Relaxed structures: Im-3m W(110) on P63/mmc Nb2GaC(0001)

6 cells of W(110) on 5 of Nb2GaC(0001), with [1-1-1] along [1-100]; the film is strained by +1.0% and −1.0% in the plane and +0.1% along its normal. The learned potential PET-MAD placed the film on the substrate, for up to three pairs of terminations. DFT then relaxed up to 6 Å on each side of the interface, with the rest of the substrate held and the rest of the film rigid, and the same atoms of each slab alone.

The interface (C10Ga10Nb20W36), relaxed in r2SCAN+rVV10:
76
Lattice="0 5.4146 0 -7.8154 -2.7073 0 0 0 38.4" pbc="T T F"
Ga -7.812 -0.906 6.764
Ga -4.686 -0.906 6.764
Ga -6.249 1.801 6.764
Ga -3.123 1.801 6.764
Ga -1.56 4.508 6.764
Nb -6.254 -1.805 8.866
Nb -4.691 0.902 8.866
Nb -1.565 0.902 8.866
Nb -3.128 3.61 8.866
Nb -0.002 3.61 8.866
C -6.256 0 10.09
C -3.129 0 10.09
C -0.003 0 10.09
C -4.692 2.707 10.09
C -1.566 2.707 10.09
Nb -4.692 -0.903 11.316
Nb -6.255 1.805 11.316
Nb -3.129 1.805 11.316
Nb -0.003 1.805 11.316
Nb -1.566 4.512 11.316
Ga -6.252 -1.805 13.477
Ga -4.689 0.902 13.477
Ga -1.563 0.902 13.477
Ga -3.126 3.61 13.477
Ga 0 3.61 13.477
Nb -7.814 -0.903 15.633
Nb -4.69 -0.911 15.648
Nb -6.268 1.796 15.648
Nb -3.147 1.816 15.645
Nb -1.568 4.52 15.639
C -1.548 2.73 16.837
C -6.267 -0.035 16.87
C -3.147 0.021 16.864
C -0.031 0.007 16.885
C -4.661 2.696 16.909
Nb -6.246 -1.877 18.103
Nb -4.765 0.87 18.129
Nb -1.595 0.957 18.078
Nb -3.017 3.667 18.131
Nb -7.804 0.893 18.167
W -6.439 -0.871 20.589
W -1.223 -0.104 20.555
W -3.752 0.874 20.593
W -6.417 1.807 20.558
W -1.232 2.635 20.568
W -3.91 3.562 20.61
W -7.737 -1.842 22.83
W -5.14 -0.021 22.826
W -7.742 0.87 22.811
W -2.523 1.762 22.809
W -5.135 2.676 22.819
W -2.52 4.468 22.826
W -6.438 -0.934 25.049
W -1.224 -0.035 25.047
W -3.829 0.869 25.055
W -6.436 1.77 25.06
W -1.224 2.674 25.061
W -3.831 3.576 25.051
W -7.738 -1.839 27.292
W -5.133 -0.034 27.292
W -7.738 0.868 27.292
W -2.528 1.771 27.292
W -5.133 2.673 27.292
W -2.528 4.478 27.292
W -6.432 -0.936 29.52
W -1.222 -0.033 29.52
W -3.827 0.869 29.52
W -6.432 1.772 29.52
W -1.222 2.674 29.52
W -3.827 3.577 29.52
W -7.732 -1.838 31.671
W -5.127 -0.033 31.671
W -7.732 0.869 31.671
W -2.522 1.772 31.671
W -5.127 2.674 31.671
W -2.522 4.479 31.671

The strained slab of Im-3m W(110) alone (W36), relaxed in r2SCAN+rVV10:
36
Lattice="0 5.4146 0 -7.8154 -2.7073 0 0 0 24" pbc="T T F"
W -6.454 -0.929 6.475
W -1.244 -0.026 6.475
W -3.849 0.876 6.475
W -6.454 1.779 6.475
W -1.244 2.681 6.475
W -3.849 3.583 6.475
W -7.757 -1.832 8.635
W -5.152 -0.027 8.635
W -7.757 0.875 8.635
W -2.547 1.778 8.635
W -5.152 2.68 8.635
W -2.547 4.485 8.635
W -6.455 -0.93 10.881
W -1.245 -0.027 10.881
W -3.85 0.875 10.881
W -6.455 1.778 10.881
W -1.245 2.68 10.881
W -3.85 3.583 10.881
W -7.758 -1.832 13.12
W -5.153 -0.027 13.12
W -7.758 0.875 13.12
W -2.548 1.778 13.12
W -5.153 2.68 13.12
W -2.548 4.485 13.12
W -6.452 -0.928 15.348
W -1.242 -0.026 15.348
W -3.847 0.876 15.348
W -6.452 1.779 15.348
W -1.242 2.681 15.348
W -3.847 3.584 15.348
W -7.752 -1.831 17.5
W -5.147 -0.026 17.5
W -7.752 0.876 17.5
W -2.542 1.779 17.5
W -5.147 2.681 17.5
W -2.542 4.486 17.5
